Relaxed point defects in Mg2CdZn2Te5 (I-4m2)

Each is one defect in a periodic cell, named by the atoms that it adds and removes. Nearby atoms may have rearranged, and its site needn't be the most stable one. Unless it was free, the lattice is the bulk crystal's, which may come from another functional.

Li in place of one Mg atom (Cd5LiMg9Te25Zn10, charge +1), loosely relaxed in r2SCAN+rVV10:
50
Lattice="8.8912 4.4456 0 4.4456 -8.8912 0 2.2228 2.2228 -15.9224" pbc="T T T"
Cd 11.155 2.2 -15.904
Te 6.752 0.01 -14.252
Te 11.163 4.51 -14.259
Te 6.694 -4.427 -14.175
Te 11.163 -4.404 -14.234
Te 11.221 -0.004 -14.13
Zn 8.954 3.913 -13.08
Zn 8.944 -4.433 -12.759
Zn 8.948 -0.028 -12.761
Zn 4.536 0.172 -12.834
Zn 13.424 0.246 -12.655
Te 9.011 -2.227 -11.285
Te 4.418 -1.963 -11.319
Te 4.519 2.289 -11.341
Te 8.954 2.147 -11.217
Te 13.64 -1.592 -10.653
Mg 6.679 -2.169 -9.786
Mg 6.655 2.137 -9.655
Li 2.64 1.845 -9.605
Mg 11.107 -2.116 -9.472
Mg 11.18 2.268 -9.545
Te 6.132 -4.656 -8.545
Te 11.072 -4.488 -8.023
Te 6.578 -0.085 -7.974
Te 2.149 -0.029 -7.882
Te 10.895 0.078 -7.869
Mg 4.278 -4.486 -6.35
Mg 4.36 -0.104 -6.311
Mg 8.836 4.399 -6.292
Mg 8.708 0.014 -6.236
Mg 9.169 -4.535 -6.094
Te 4.433 -6.68 -4.678
Te 4.459 -2.304 -4.643
Te 8.827 -2.254 -4.649
Te 4.413 2.111 -4.618
Te 8.843 2.216 -4.596
Zn 6.625 -6.688 -3.156
Zn 2.216 -2.25 -3.186
Zn 11.109 -2.205 -3.217
Zn 6.634 -2.285 -3.123
Zn 6.647 2.181 -3.132
Te 11.103 -4.428 -1.771
Te 6.691 -4.491 -1.679
Te 2.21 -0.024 -1.72
Te 6.695 -0.043 -1.693
Te 11.12 -0.018 -1.727
Cd 4.445 -4.462 -0.007
Cd 8.951 -4.377 -0.011
Cd 13.292 -4.368 -0.045
Cd 4.443 0.01 -0.032

Li in place of one Mg atom (Cd10LiMg19Te50Zn20, charge -1), relaxed in r2SCAN+rVV10:
100
Lattice="13.3368 -4.4456 0 -4.4456 -13.3368 0 2.2228 2.2228 -15.9224" pbc="T T T"
Cd -2.22 -11.116 -15.902
Cd 2.219 -11.118 -15.91
Cd 6.666 -11.121 -15.912
Cd 11.115 -11.127 -15.909
Cd 2.224 -6.674 -15.912
Cd 6.668 -6.67 -15.915
Cd 11.117 -6.667 -15.914
Cd 2.223 -2.21 -15.909
Cd 6.668 -2.215 -15.913
Cd 11.119 -2.224 -15.905
Te 6.665 -13.337 -14.196
Te 11.108 -13.341 -14.194
Te 2.221 -8.894 -14.198
Te 6.671 -8.893 -14.197
Te 11.117 -8.892 -14.201
Te 2.219 -4.446 -14.201
Te 6.663 -4.445 -14.202
Te 11.116 -4.449 -14.196
Te 2.226 0.002 -14.192
Te 6.668 -0.001 -14.194
Zn 8.884 -13.39 -12.707
Zn 4.445 -13.336 -12.736
Zn -0.004 -8.943 -12.711
Zn 4.443 -8.896 -12.739
Zn 8.895 -8.898 -12.732
Zn -0.001 -4.443 -12.722
Zn 4.44 -4.436 -12.731
Zn 8.891 -4.439 -12.741
Zn 13.338 -4.397 -12.707
Zn 4.449 0.052 -12.707
Te 4.446 -11.113 -11.262
Te 8.901 -11.122 -11.271
Te -0.007 -6.677 -11.274
Te 4.444 -6.668 -11.268
Te 8.89 -6.666 -11.268
Te 13.343 -6.659 -11.268
Te 4.441 -2.213 -11.269
Te 8.893 -2.222 -11.263
Te 8.949 -15.563 -11.237
Te -0.06 -11.113 -11.237
Mg 11.117 -11.162 -9.577
Li -2.223 -11.109 -9.596
Mg 2.173 -11.114 -9.647
Mg 6.678 -11.127 -9.614
Mg 2.211 -6.678 -9.612
Mg 6.667 -6.666 -9.61
Mg 11.124 -6.656 -9.609
Mg 2.223 -2.171 -9.577
Mg 6.663 -2.208 -9.612
Mg 11.164 -2.222 -9.645
Te 2.218 -13.327 -7.954
Te 6.668 -13.345 -7.954
Te -2.225 -8.936 -7.977
Te 2.219 -8.9 -7.957
Te 6.668 -8.893 -7.959
Te 11.116 -8.888 -7.966
Te 2.218 -4.448 -7.969
Te 6.666 -4.44 -7.957
Te 11.118 -4.436 -7.954
Te 2.22 0.048 -7.981
Mg -0.046 -13.338 -6.333
Mg 4.444 -13.338 -6.312
Mg 8.932 -13.334 -6.332
Mg -0.044 -8.886 -6.332
Mg 4.438 -8.891 -6.31
Mg 8.899 -8.896 -6.307
Mg 0 -4.444 -6.307
Mg 4.435 -4.436 -6.308
Mg 8.898 -4.443 -6.308
Mg 13.381 -4.447 -6.33
Te 0 -11.113 -4.652
Te 8.888 -15.559 -4.65
Te 4.445 -11.114 -4.647
Te 8.888 -11.116 -4.644
Te 0.002 -6.668 -4.644
Te 4.445 -6.664 -4.649
Te 8.888 -6.669 -4.647
Te -0.004 -2.221 -4.646
Te 4.449 -2.218 -4.643
Te 8.889 -2.223 -4.642
Zn 6.674 -15.561 -3.175
Zn -2.223 -11.113 -3.183
Zn 2.215 -11.115 -3.178
Zn 6.669 -11.116 -3.173
Zn 11.115 -11.115 -3.176
Zn 2.22 -6.666 -3.172
Zn 6.667 -6.666 -3.17
Zn 11.116 -6.667 -3.172
Zn 2.222 -2.22 -3.176
Zn 6.666 -2.222 -3.168
Te -2.225 -13.335 -1.713
Te 2.22 -13.334 -1.711
Te 6.669 -13.338 -1.71
Te -2.223 -8.891 -1.711
Te 2.224 -8.891 -1.715
Te 6.669 -8.891 -1.713
Te 11.116 -8.892 -1.714
Te 2.222 -4.444 -1.712
Te 6.672 -4.446 -1.708
Te 11.117 -4.446 -1.709

Tl in place of one Mg atom (Cd5Mg9Te25TlZn10, charge +1), loosely relaxed in r2SCAN+rVV10:
50
Lattice="8.8912 4.4456 0 4.4456 -8.8912 0 2.2228 2.2228 -15.9224" pbc="T T T"
Te 6.678 -4.445 -14.208
Te 11.124 -4.446 -14.208
Te 6.681 0.005 -14.197
Te 11.13 0 -14.202
Te 11.122 4.447 -14.203
Zn 8.894 -4.384 -12.779
Zn 4.447 -0.05 -12.774
Zn 8.906 0.007 -12.758
Zn 13.356 0.053 -12.773
Zn 8.903 4.407 -12.775
Te 4.456 -2.223 -11.261
Te 8.917 -2.21 -11.272
Te 13.292 -2.215 -11.314
Te 4.517 2.227 -11.326
Te 8.889 2.222 -11.276
Tl 6.677 -6.667 -9.634
Mg 6.689 -2.188 -9.646
Mg 11.099 -2.215 -9.567
Mg 6.707 2.213 -9.569
Mg 11.115 2.189 -9.646
Te 6.683 -4.382 -7.915
Te 11.13 -4.448 -7.949
Te 2.236 -0.064 -7.912
Te 6.681 -0.012 -7.941
Te 11.124 0.013 -7.945
Mg 4.421 -4.453 -6.261
Mg 8.946 -4.455 -6.252
Mg 4.495 0.003 -6.251
Mg 8.904 -0.006 -6.277
Mg 8.869 4.447 -6.252
Te 4.465 -6.67 -4.627
Te 4.458 -2.228 -4.625
Te 8.908 -2.226 -4.627
Te 4.464 2.221 -4.618
Te 8.907 2.215 -4.63
Zn 6.683 -6.664 -3.154
Zn 2.232 -2.222 -3.155
Zn 6.686 -2.225 -3.158
Zn 11.135 -2.222 -3.161
Zn 6.69 2.226 -3.151
Te 6.68 -4.445 -1.706
Te 11.133 -4.441 -1.71
Te 2.241 0.002 -1.711
Te 6.687 -0.004 -1.708
Te 11.133 0 -1.71
Cd 4.457 -4.435 0
Cd 8.91 -4.44 -0.01
Cd 0.02 0 -0.008
Cd 4.463 -0.008 -0.011
Cd 8.911 -0.005 -0.008

Tl in place of one Mg atom (Cd10Mg19Te50TlZn20, charge -1), relaxed in r2SCAN+rVV10:
100
Lattice="13.3368 -4.4456 0 -4.4456 -13.3368 0 2.2228 2.2228 -15.9224" pbc="T T T"
Cd 6.669 -11.144 -15.91
Cd 11.106 -6.632 -15.883
Cd 11.129 -2.232 -15.892
Te 2.266 -8.865 -14.262
Te 6.734 -13.349 -14.186
Te 11.105 -13.328 -14.234
Te 6.68 -8.892 -14.229
Te 11.124 -8.889 -14.222
Te 2.237 -4.438 -14.231
Te 6.682 -4.447 -14.217
Te 11.168 -4.428 -14.158
Te 2.232 0.006 -14.217
Te 6.737 -0.011 -14.243
Zn 4.506 -13.352 -12.768
Zn 0.02 -8.876 -12.835
Zn 4.461 -8.883 -12.769
Zn 8.9 -8.889 -12.764
Zn 0.015 -4.421 -12.762
Zn 4.459 -4.432 -12.763
Zn 8.913 -4.433 -12.763
Zn 4.493 0.001 -12.814
Zn 8.937 -13.457 -12.64
Zn 13.394 -4.299 -12.635
Te 0.076 -11.097 -11.463
Te 4.524 -11.11 -11.309
Te 8.914 -11.106 -11.311
Te 0.014 -6.667 -11.315
Te 4.46 -6.662 -11.295
Te 8.905 -6.663 -11.291
Te 13.36 -6.655 -11.312
Te 4.478 -2.211 -11.299
Te 8.947 -2.221 -11.277
Te 9.196 -15.544 -11.097
Mg 2.258 -11.104 -9.74
Mg 11.124 -11.014 -9.651
Mg 2.234 -2.301 -9.651
Mg 11.277 -2.207 -9.719
Mg 6.728 -11.118 -9.621
Mg 2.226 -6.7 -9.649
Mg 6.683 -6.663 -9.632
Mg 11.15 -6.607 -9.645
Mg 6.712 -2.202 -9.637
Tl -0.729 -11.092 -8.484
Te 2.187 -13.326 -7.988
Te 6.617 -13.349 -7.992
Te 2.2 -8.904 -7.98
Te 6.656 -8.885 -7.974
Te 11.119 -8.794 -7.975
Te 2.217 -4.518 -7.971
Te 6.648 -4.435 -7.982
Te 11.069 -4.391 -7.992
Te 10.96 -13.023 -7.829
Te 2.08 -0.279 -7.844
Mg -0.073 -13.43 -6.308
Mg 4.411 -13.342 -6.339
Mg 8.769 -13.296 -6.258
Mg 4.419 -8.887 -6.333
Mg 8.89 -8.888 -6.329
Mg -0.076 -8.777 -6.297
Mg 4.435 -4.459 -6.318
Mg 13.232 -4.475 -6.27
Mg -0.006 -4.419 -6.315
Mg 8.872 -4.436 -6.327
Te 8.874 -15.556 -4.651
Te -0.017 -11.107 -4.711
Te 4.426 -11.112 -4.671
Te 4.445 -6.675 -4.653
Te 8.886 -6.664 -4.662
Te 8.887 -2.22 -4.654
Te 8.835 -11.068 -4.612
Te -0.005 -6.608 -4.6
Te 4.462 -2.268 -4.613
Te -0.029 -2.239 -4.601
Zn 6.664 -15.559 -3.17
Zn -2.213 -11.109 -3.213
Zn 2.19 -11.119 -3.216
Zn 6.622 -11.085 -3.156
Zn 11.073 -11.098 -3.167
Zn 2.226 -6.656 -3.165
Zn 6.669 -6.664 -3.182
Zn 11.093 -6.672 -3.154
Zn 2.218 -2.219 -3.168
Zn 6.679 -2.227 -3.159
Te 2.225 -8.895 -1.75
Te -2.217 -13.323 -1.735
Te 2.231 -13.332 -1.729
Te 6.651 -13.325 -1.727
Te -2.236 -8.89 -1.738
Te 6.662 -8.866 -1.699
Te 11.089 -8.889 -1.697
Te 6.703 -4.455 -1.716
Te 2.234 -4.441 -1.704
Te 11.115 -4.443 -1.709
Cd -4.428 -13.332 0.001
Cd 0.004 -13.337 -0.013
Cd 8.879 -13.338 -0.013
Cd 0.002 -8.867 -0.041
Cd 4.427 -8.89 -0.009
Cd 4.476 -4.453 -0.015
Cd -0.007 -4.422 -0.007

Tl in place of one Mg atom (Cd10Mg19Te50TlZn20, atomic moments summing to 0.6 μB), relaxed in r2SCAN+rVV10:
100
Lattice="13.3368 -4.4456 0 -4.4456 -13.3368 0 2.2228 2.2228 -15.9224" pbc="T T T"
Cd 2.222 -11.114 -15.919
Cd 11.111 -11.114 -15.918
Cd 6.663 -6.666 -15.911
Cd 2.221 -2.221 -15.916
Cd 11.118 -2.225 -15.908
Cd 2.221 2.218 -15.916
Te 6.659 -13.322 -14.22
Te 11.116 -13.34 -14.208
Te 2.241 -8.875 -14.226
Te 6.674 -8.889 -14.202
Te 11.113 -8.898 -14.198
Te 11.093 -4.464 -14.215
Te 2.219 -4.442 -14.199
Te 6.661 -4.447 -14.196
Te 2.221 -0.001 -14.199
Te 6.685 -0.012 -14.221
Zn 8.885 -13.317 -12.772
Zn 0.014 -8.87 -12.778
Zn 4.45 -8.885 -12.752
Zn 13.319 -4.485 -12.773
Zn 4.46 -0.034 -12.772
Zn 4.449 -13.33 -12.749
Zn 8.893 -8.886 -12.744
Zn -0.002 -4.445 -12.743
Zn 4.44 -4.446 -12.742
Zn 8.884 -4.444 -12.738
Te 8.745 -15.566 -11.384
Te 0.156 -11.118 -11.387
Te 4.48 -11.108 -11.276
Te 8.905 -11.112 -11.275
Te 0.003 -6.674 -11.276
Te 4.446 -6.671 -11.272
Te 8.887 -6.665 -11.269
Te 13.333 -6.672 -11.267
Te 4.434 -2.225 -11.269
Te 8.858 -2.215 -11.277
Mg 2.269 -11.123 -9.611
Mg 6.691 -11.112 -9.608
Mg 11.121 -11.052 -9.615
Mg 2.223 -6.706 -9.616
Mg 6.666 -6.666 -9.611
Mg 11.109 -6.631 -9.613
Mg 2.216 -2.287 -9.611
Mg 6.651 -2.221 -9.607
Mg 11.073 -2.21 -9.613
Tl -2.215 -11.117 -9.55
Te 2.212 -13.336 -7.955
Te 6.662 -13.336 -7.954
Te 2.218 -8.916 -7.952
Te 6.669 -8.888 -7.957
Te 11.115 -8.836 -7.954
Te 2.215 -4.503 -7.951
Te 6.661 -4.443 -7.956
Te 11.107 -4.418 -7.952
Te 11.109 -13.118 -7.794
Te 2.214 -0.223 -7.789
Mg 4.438 -13.341 -6.3
Mg 0.034 -8.871 -6.252
Mg 4.447 -8.893 -6.301
Mg 8.891 -8.881 -6.301
Mg 4.44 -4.452 -6.299
Mg -0.004 -4.447 -6.293
Mg 8.882 -4.443 -6.298
Mg 0.033 -13.363 -6.248
Mg 8.845 -13.309 -6.249
Mg 13.288 -4.466 -6.247
Te 8.883 -15.557 -4.632
Te -0.007 -11.116 -4.634
Te 4.443 -11.118 -4.647
Te 8.875 -11.083 -4.615
Te 0.005 -6.651 -4.609
Te 4.446 -6.672 -4.64
Te 8.888 -6.665 -4.638
Te 4.457 -2.251 -4.611
Te -0.015 -2.244 -4.608
Te 8.888 -2.224 -4.637
Zn 6.662 -15.559 -3.157
Zn -2.228 -11.113 -3.162
Zn 2.222 -11.112 -3.17
Zn 6.658 -11.11 -3.16
Zn 11.108 -11.113 -3.157
Zn 2.23 -6.663 -3.158
Zn 6.667 -6.669 -3.165
Zn 11.103 -6.675 -3.152
Zn 2.221 -2.223 -3.158
Zn 6.674 -2.228 -3.152
Te -2.226 -13.335 -1.707
Te 2.218 -13.332 -1.717
Te 6.666 -13.334 -1.707
Te -2.226 -8.891 -1.706
Te 2.231 -8.89 -1.716
Te 6.653 -8.89 -1.71
Te 11.105 -8.895 -1.696
Te 6.681 -4.453 -1.706
Te 2.226 -4.445 -1.699
Te 11.113 -4.447 -1.704
Cd 4.437 -13.323 -0.005
Cd 0.009 -8.875 -0.01
Cd 8.872 -8.908 -0.001
Cd 4.457 -4.459 -0.002

Cu in place of one Mg atom (Cd5CuMg9Te25Zn10, charge -1), relaxed in r2SCAN+rVV10:
50
Lattice="8.8912 4.4456 0 4.4456 -8.8912 0 2.2228 2.2228 -15.9224" pbc="T T T"
Cd 6.671 -6.666 -15.908
Cd 6.658 -2.216 -15.898
Cd 11.103 -2.226 -15.899
Cd 6.677 2.237 -15.907
Cd 11.116 2.221 -15.907
Te 6.663 -4.445 -14.191
Te 11.111 -4.442 -14.171
Te 6.654 0.018 -14.182
Te 11.123 -0.004 -14.18
Te 11.109 4.447 -14.194
Zn 8.881 -4.505 -12.693
Zn 13.344 -0.058 -12.671
Zn 8.888 0 -12.719
Zn 4.427 0.071 -12.683
Zn 8.894 4.507 -12.688
Te 4.442 -2.216 -11.274
Te 8.899 -2.233 -11.262
Te 8.876 2.233 -11.263
Te 13.462 -2.225 -11.173
Te 4.317 2.231 -11.174
Cu 6.667 -6.664 -9.642
Mg 6.664 -2.285 -9.592
Mg 11.165 -2.216 -9.643
Mg 6.61 2.221 -9.638
Mg 11.113 2.295 -9.591
Te 6.67 -4.577 -8.068
Te 2.221 0.142 -8.068
Te 11.111 -4.441 -7.965
Te 6.665 -0.015 -7.969
Te 11.116 0.02 -7.973
Mg 8.833 -4.451 -6.38
Mg 4.503 -4.449 -6.38
Mg 4.385 0.012 -6.375
Mg 8.946 4.461 -6.383
Mg 8.891 0.007 -6.326
Te 4.442 -6.665 -4.674
Te 4.445 -2.22 -4.687
Te 8.889 -2.233 -4.675
Te 4.44 2.229 -4.67
Te 8.892 2.247 -4.673
Zn 6.661 -6.656 -3.199
Zn 2.228 -2.218 -3.202
Zn 6.663 -2.22 -3.203
Zn 11.117 -2.231 -3.2
Zn 6.661 2.232 -3.201
Te 6.66 -4.437 -1.717
Te 11.107 -4.445 -1.715
Te 2.229 0.008 -1.724
Te 6.671 0.004 -1.728
Te 11.113 0.001 -1.73

Cu in place of one Mg atom (Cd5CuMg9Te25Zn10, atomic moments summing to 0.7 μB), relaxed in r2SCAN+rVV10:
50
Lattice="8.8912 4.4456 0 4.4456 -8.8912 0 2.2228 2.2228 -15.9224" pbc="T T T"
Cd 6.647 -2.197 -15.918
Cd 11.095 -2.23 -15.9
Cd 6.686 2.246 -15.912
Te 6.661 -4.432 -14.216
Te 6.657 0.022 -14.184
Te 11.111 -0.007 -14.178
Te 11.106 4.436 -14.208
Te 11.108 -4.444 -14.14
Zn 8.848 -4.465 -12.707
Zn 4.425 0.003 -12.721
Zn 8.883 -0.003 -12.721
Zn 13.345 -0.001 -12.72
Zn 8.917 4.472 -12.699
Te 4.438 -2.22 -11.261
Te 8.933 -2.229 -11.246
Te 13.507 -2.191 -11.225
Te 4.26 2.198 -11.228
Te 8.835 2.228 -11.249
Cu 6.663 -6.662 -9.622
Mg 6.672 -2.278 -9.607
Mg 11.197 -2.199 -9.608
Mg 6.569 2.194 -9.606
Mg 11.097 2.279 -9.605
Te 6.64 -4.576 -8.066
Te 2.248 0.133 -8.069
Te 11.108 -4.447 -7.976
Te 6.653 -0.038 -7.959
Te 11.116 0.035 -7.964
Mg 8.838 -4.469 -6.36
Mg 8.937 4.471 -6.366
Mg 4.476 -4.449 -6.34
Mg 4.403 0.003 -6.332
Mg 8.887 0.004 -6.315
Te 4.45 -6.671 -4.658
Te 4.443 -2.227 -4.67
Te 8.881 -2.242 -4.677
Te 4.437 2.225 -4.652
Te 8.896 2.249 -4.675
Zn 6.662 -6.652 -3.171
Zn 2.225 -2.217 -3.195
Zn 6.666 -2.219 -3.196
Zn 11.109 -2.238 -3.205
Zn 6.67 2.239 -3.197
Te 6.658 -4.43 -1.705
Te 11.1 -4.447 -1.709
Te 2.235 0.006 -1.715
Te 6.674 0.006 -1.727
Te 11.108 -0.006 -1.739
Cd 0.003 0.002 -0.003
Cd 8.898 -0.015 -0.002

Ag in place of one Zn atom (AgCd5Mg10Te25Zn9, charge -1), relaxed in r2SCAN+rVV10:
50
Lattice="8.8912 4.4456 0 4.4456 -8.8912 0 2.2228 2.2228 -15.9224" pbc="T T T"
Te 6.674 -4.451 -14.217
Te 11.112 -4.45 -14.22
Te 6.668 0 -14.163
Te 11.128 0.008 -14.183
Te 11.104 4.428 -14.184
Zn 8.895 -4.453 -12.766
Zn 8.872 4.437 -12.754
Zn 4.435 0.005 -12.738
Zn 8.9 0.003 -12.74
Zn 13.357 0.006 -12.749
Te 4.452 -2.223 -11.261
Te 8.904 -2.233 -11.279
Te 13.347 -2.223 -11.277
Te 4.433 2.228 -11.268
Te 8.886 2.226 -11.266
Mg 6.665 -6.67 -9.595
Mg 6.685 -2.246 -9.617
Mg 11.125 -2.212 -9.622
Mg 6.658 2.205 -9.617
Mg 11.112 2.243 -9.614
Te 11.115 -4.448 -8.004
Te 6.688 -0.024 -7.98
Te 11.1 0.018 -7.983
Te 6.662 -4.449 -7.947
Te 2.237 0 -7.944
Mg 4.417 -4.452 -6.294
Mg 8.915 -4.448 -6.305
Mg 4.48 0.002 -6.29
Mg 8.895 -0.002 -6.292
Mg 8.872 4.444 -6.308
Te 4.327 -6.678 -4.722
Te 4.574 2.228 -4.719
Te 8.95 2.218 -4.65
Te 4.45 -2.227 -4.642
Te 8.84 -2.222 -4.646
Ag 6.671 -6.669 -3.231
Zn 11.084 -2.252 -3.216
Zn 6.709 2.256 -3.214
Zn 2.252 -2.267 -3.132
Zn 6.646 -2.181 -3.128
Te 6.668 -4.356 -1.681
Te 11.118 -4.444 -1.709
Te 2.239 -0.091 -1.684
Te 11.124 -0.056 -1.707
Te 6.673 0.057 -1.709
Cd 4.469 -4.421 -0.002
Cd 8.876 -4.423 -0.012
Cd 0.031 -0.03 -0.013
Cd 4.437 -0.034 -0.007
Cd 8.899 -0.007 -0.011

Ag in place of one Zn atom (AgCd5Mg10Te25Zn9, charge +2, atomic moments summing to 2 μB), relaxed in r2SCAN+rVV10:
50
Lattice="8.8912 4.4456 0 4.4456 -8.8912 0 2.2228 2.2228 -15.9224" pbc="T T T"
Cd 11.13 -2.218 -15.91
Cd 15.548 -2.225 -15.902
Te 11.105 -4.452 -14.226
Te 6.674 -4.448 -14.213
Te 6.662 -0.003 -14.212
Te 11.105 0.003 -14.203
Te 11.106 4.435 -14.213
Zn 4.44 -0.002 -12.755
Zn 13.329 -0.004 -12.752
Zn 8.879 4.441 -12.756
Zn 8.895 -4.448 -12.75
Zn 8.882 0.003 -12.746
Te 4.442 -2.222 -11.306
Te 8.889 -2.224 -11.302
Te 13.339 -2.231 -11.307
Te 4.448 2.219 -11.306
Te 8.889 2.225 -11.297
Mg 6.672 -6.668 -9.632
Mg 6.666 -2.23 -9.63
Mg 11.112 -2.213 -9.632
Mg 6.663 2.219 -9.625
Mg 11.12 2.237 -9.628
Te 6.669 -4.45 -7.975
Te 11.118 -4.444 -7.981
Te 2.229 0.008 -7.967
Te 6.675 -0.005 -7.979
Te 11.117 0.01 -7.982
Mg 4.45 -4.424 -6.334
Mg 8.891 -4.422 -6.336
Mg 4.456 -0.01 -6.332
Mg 8.9 0.009 -6.339
Mg 8.895 4.436 -6.332
Te 4.345 -6.664 -4.666
Te 8.867 -2.205 -4.654
Te 4.55 2.23 -4.667
Te 4.446 -2.22 -4.639
Te 8.923 2.218 -4.647
Ag 6.672 -6.658 -3.191
Zn 2.241 -2.296 -3.185
Zn 11.054 -2.224 -3.177
Zn 6.659 -2.15 -3.187
Zn 6.732 2.228 -3.184
Te 11.119 -4.444 -1.723
Te 6.691 -4.346 -1.709
Te 2.197 -0.089 -1.717
Te 6.654 0.037 -1.697
Te 11.12 -0.031 -1.691
Cd 4.451 -4.45 -0.002
Cd 4.435 -0.008 -0.004
Cd 8.885 -0.007 -0.003

Ag in place of one Zn atom (AgCd10Mg20Te50Zn19, charge +1, atomic moments summing to 1.3 μB), relaxed in r2SCAN+rVV10:
100
Lattice="13.3368 -4.4456 0 -4.4456 -13.3368 0 2.2228 2.2228 -15.9224" pbc="T T T"
Cd 2.207 -11.151 -15.913
Cd 6.667 -11.122 -15.886
Cd 6.677 -6.666 -15.904
Cd 11.114 -6.664 -15.91
Cd 2.229 -2.216 -15.912
Cd 6.674 -2.221 -15.903
Cd 11.116 -2.231 -15.905
Te 6.665 -13.347 -14.191
Te 11.121 -13.342 -14.231
Te 2.217 -8.895 -14.226
Te 6.67 -8.889 -14.195
Te 11.115 -8.89 -14.195
Te 2.21 -4.449 -14.205
Te 6.664 -4.445 -14.195
Te 11.114 -4.449 -14.191
Te 2.22 0 -14.196
Te 6.676 -0.012 -14.177
Zn -0.001 -8.887 -12.75
Zn 4.442 -13.339 -12.712
Zn 8.895 -13.333 -12.745
Zn 4.436 -8.887 -12.742
Zn 8.886 -8.893 -12.72
Zn -0.005 -4.446 -12.717
Zn 4.44 -4.444 -12.731
Zn 8.884 -4.446 -12.726
Zn 13.331 -4.445 -12.724
Zn 4.441 0.002 -12.729
Te 8.907 -15.555 -11.276
Te 0.001 -11.107 -11.278
Te 4.448 -11.104 -11.275
Te 8.908 -11.119 -11.27
Te 0.002 -6.674 -11.27
Te 4.448 -6.667 -11.279
Te 8.9 -6.669 -11.266
Te 13.347 -6.666 -11.258
Te 4.444 -2.22 -11.265
Te 8.903 -2.229 -11.26
Mg -2.214 -11.109 -9.599
Mg 2.222 -11.11 -9.61
Mg 6.672 -11.108 -9.619
Mg 11.123 -11.125 -9.593
Mg 2.228 -6.663 -9.611
Mg 6.669 -6.673 -9.61
Mg 11.12 -6.674 -9.6
Mg 2.231 -2.214 -9.587
Mg 6.673 -2.23 -9.607
Mg 11.128 -2.229 -9.605
Te 2.225 -13.337 -7.959
Te 6.662 -13.329 -7.975
Te 2.238 -8.883 -7.963
Te 6.675 -8.893 -7.961
Te 11.119 -8.895 -7.951
Te 6.672 -4.451 -7.957
Te 2.228 -4.446 -7.952
Te -2.216 -8.897 -7.933
Te 11.127 -4.45 -7.947
Te 2.224 0.015 -7.933
Mg 0.008 -13.35 -6.286
Mg 4.45 -13.338 -6.309
Mg 8.875 -13.315 -6.304
Mg 0.019 -8.885 -6.295
Mg 4.455 -8.887 -6.305
Mg 8.892 -8.881 -6.307
Mg 4.451 -4.454 -6.301
Mg 8.895 -4.453 -6.304
Mg 0.005 -4.441 -6.303
Mg 13.339 -4.44 -6.274
Te 8.771 -15.521 -4.661
Te 0.126 -11.108 -4.661
Te 4.494 -11.118 -4.647
Te 8.904 -11.091 -4.637
Te 0.003 -6.658 -4.639
Te 4.444 -6.675 -4.636
Te 8.884 -6.666 -4.639
Te 0.002 -2.226 -4.629
Te 4.431 -2.239 -4.625
Te 8.851 -2.222 -4.646
Zn 6.603 -15.541 -3.17
Ag -2.219 -11.113 -3.209
Zn 2.292 -11.141 -3.169
Zn 6.691 -11.11 -3.159
Zn 11.124 -11.031 -3.173
Zn 2.22 -6.688 -3.166
Zn 6.664 -6.666 -3.166
Zn 11.107 -6.648 -3.178
Zn 6.653 -2.229 -3.161
Zn 2.212 -2.296 -3.142
Te -2.211 -13.431 -1.716
Te 2.23 -13.347 -1.7
Te 6.662 -13.331 -1.703
Te 2.235 -8.914 -1.717
Te 6.671 -8.888 -1.708
Te -2.223 -8.777 -1.727
Te 11.117 -8.838 -1.699
Te 2.231 -4.503 -1.694
Te 6.673 -4.448 -1.704
Te 11.116 -4.428 -1.717
Cd 8.902 -13.333 -0.002
Cd 0.002 -8.9 -0.013
Cd 0.015 -0.016 -0.013
